Crystal record: Ti4MoWSe2Te10 (Cm)

Ti4MoWSe2Te10 was modelled from V2MoSeTe5 (Cm; itself a constructed crystal) by replacing V by Ti, then replacing 50% of the Mo by W in an ordered pattern.

How was it computed?
r2SCAN+rVV10: meta-GGA DFT, gave the structure
HSE06: hybrid DFT, at the r2SCAN+rVV10 geometry
rVV10: plane-wave DFT, relaxed for itself
HSE12: hybrid DFT, at the r2SCAN+rVV10 geometry

Computing times, on virtual CPUs of a shared Intel Xeon server
Method | k-points | One run
r2SCAN+rVV10 | 5×4×4 | 2.3 min on 12 CPUs
rVV10 | 5×4×4 | 3.4 min on 8 CPUs
r2SCAN | 5×4×4 | 15 min on 2 CPUs
HSE06 | 5×4×4 | 11 min on 16 CPUs
HSE12 | 5×4×4 | 19 min on 16 CPUs
One run is the wall time to compute the 18-atom cell from scratch, at fixed geometry with those k-points, plus any analysis of its bands, orbitals and charges, which differs between methods.

HSE06 tends to make a metal's bands too wide and its moments too large, so a GGA is often nearer to measurement. HSE12 tends to make a metal's bands too wide and its moments too large, so a GGA is often nearer to measurement. HSE12 is a refit of the screened hybrid HSE06, with more exact exchange. The density of states is a broadened average over interpolated bands, and can be 20% or more from the value at the Fermi level itself.

Where are the atoms?
data_Ti4MoWSe2Te10
_symmetry_space_group_name_H-M 'Cm'
_symmetry_Int_Tables_number 8
_cell_length_a 13.881
_cell_length_b 10.909
_cell_length_c 6.287
_cell_angle_alpha 90
_cell_angle_beta 99.46
_cell_angle_gamma 90
loop_
_atom_site_label
_atom_site_fract_x
_atom_site_fract_y
_atom_site_fract_z
Ti1 0.4985 0.1645 0.4973
Ti2 0.4982 0.3381 0.9999
Se1 0.8878 0 0.7941
Se2 0.3879 0 0.2927
W1 0.501 0 0.0141
Mo1 0.0015 0 0.5126
Te1 0.6359 0 0.3813
Te2 0.136 0 0.8817
Te3 0.3706 0.337 0.2955
Te4 0.3713 0.1633 0.7962
Te5 0.1287 0.3362 0.8841
Te6 0.1298 0.1634 0.3844

What does the calculation predict?
Property | Method and value
Formation energy (eV/atom) | r2SCAN+rVV10 gives −0.557, rVV10 gives −0.404
Volume per atom (Å³) | r2SCAN+rVV10 gives 26.08, rVV10 gives 26.78
Density of states within 0.4 eV of E_F (states/eV per atom) | r2SCAN+rVV10 gives 0.70, HSE06 gives 0.49, rVV10 gives 0.81, HSE12 gives 0.40

It has no band gap in r2SCAN+rVV10. It has none in HSE06 or HSE12 either.